Relaxed structures from a DFT study of rutile TiO2 with 2 Ga for Ti and 1 O vacancy in 8 formula units; lowest arrangement found, (110) film at 0% biaxial strain

They can include metastable forms, forms that only their symmetry keeps from distorting, and reference structures, such as a clean host or a free molecule. Many lattices were held, and may come from another functional. Learned potentials proposed many of the starting structures, and made any amorphous part.

A crystal, started in the rutile structure (2 Ga, 15 O and 6 Ti atoms), relaxed in PBEsol while clamped as a (110) film:
23
Lattice="4.6699 4.6732 0.0156 4.5151 -4.5184 -0.0019 -4.6013 -0.0886 -5.9436" pbc="T T T"
Ti 2.307 2.303 -4.62
O 0.882 -0.88 -4.469
O -0.892 0.893 -4.47
O 3.71 0.971 -4.494
O 0.951 3.733 -4.49
Ga 2.391 -2.122 -4.307
O 1.363 -3.138 -2.98
Ti 0.158 0.078 -2.976
Ti 4.713 0.179 -3.004
O 1.459 1.473 -2.99
O 3.293 3.314 -3.047
O 3.237 -1.257 -2.872
Ti 2.475 2.511 -1.737
O 3.647 -3.623 -1.477
Ti 2.35 -2.216 -1.546
O 0.876 -0.849 -1.479
O 5.484 -0.801 -1.495
O 3.69 0.99 -1.486
O 3.178 -1.316 -0.023
Ga 8.917 -0.093 -0.002
Ti 4.546 0.113 0
O 6.015 1.524 -0.021
O 3.07 3.092 -0.029

A crystal, started in the rutile structure (Ga2Ti6O15), relaxed in r2SCAN+rVV10 while clamped as a (110) film:
{"group": "Cm", "cell": {"a": 13.566, "b": 6.375, "c": 6.581, "beta": 118.72}, "sites": [["Ga", "2a", 0.3621, 0.5, 0.3343], ["Ga", "2a", 0.4999, 0.5, 0.0543], ["O", "2a", 0.001, 0.5, 0.8026], ["O", "2a", 0.0013, 0.5, 0.1959], ["O", "2a", 0.0015, 0, 0.3416], ["O", "2a", 0.2421, 0.5, 0.0312], ["O", "2a", 0.2491, 0.5, 0.4395], ["O", "2a", 0.2516, 0, 0.9389], ["O", "2a", 0.2555, 0, 0.5492], ["O", "4b", 0.1227, 0.1931, 0.1197], ["O", "4b", 0.1246, 0.3011, 0.6252], ["O", "4b", 0.375, 0.1971, 0.3754], ["O", "4b", 0.3782, 0.3058, 0.8753], ["Ti", "2a", 0.1289, 0.5, 0.1153], ["Ti", "2a", 0.1444, 0, 0.6122], ["Ti", "2a", 0.249, 0, 0.2249], ["Ti", "2a", 0.2524, 0.5, 0.7306], ["Ti", "2a", 0.3877, 0, 0.8931], ["Ti", "2a", 0.4985, 0, 0.5006]]}

A crystal, started in the rutile structure (Ga2Ti6O15), relaxed in LDA while clamped as a (110) film:
{"group": "Cm", "cell": {"a": 13.45, "b": 6.33, "c": 6.538, "beta": 118.81}, "sites": [["Ga", "2a", 0.3612, 0.5, 0.3324], ["Ga", "2a", 0.5, 0.5, 0.0557], ["O", "2a", 0.001, 0.5, 0.802], ["O", "2a", 0.0015, 0, 0.3427], ["O", "2a", 0.0017, 0.5, 0.1964], ["O", "2a", 0.2409, 0.5, 0.0282], ["O", "2a", 0.2493, 0.5, 0.4398], ["O", "2a", 0.251, 0, 0.9372], ["O", "2a", 0.257, 0, 0.5495], ["O", "4b", 0.1229, 0.1934, 0.1214], ["O", "4b", 0.1246, 0.3011, 0.6242], ["O", "4b", 0.3747, 0.197, 0.3743], ["O", "4b", 0.3779, 0.3054, 0.8764], ["Ti", "2a", 0.1286, 0.5, 0.1172], ["Ti", "2a", 0.1452, 0, 0.612], ["Ti", "2a", 0.2494, 0, 0.225], ["Ti", "2a", 0.2521, 0.5, 0.7313], ["Ti", "2a", 0.3878, 0, 0.8923], ["Ti", "2a", 0.499, 0, 0.5009]]}
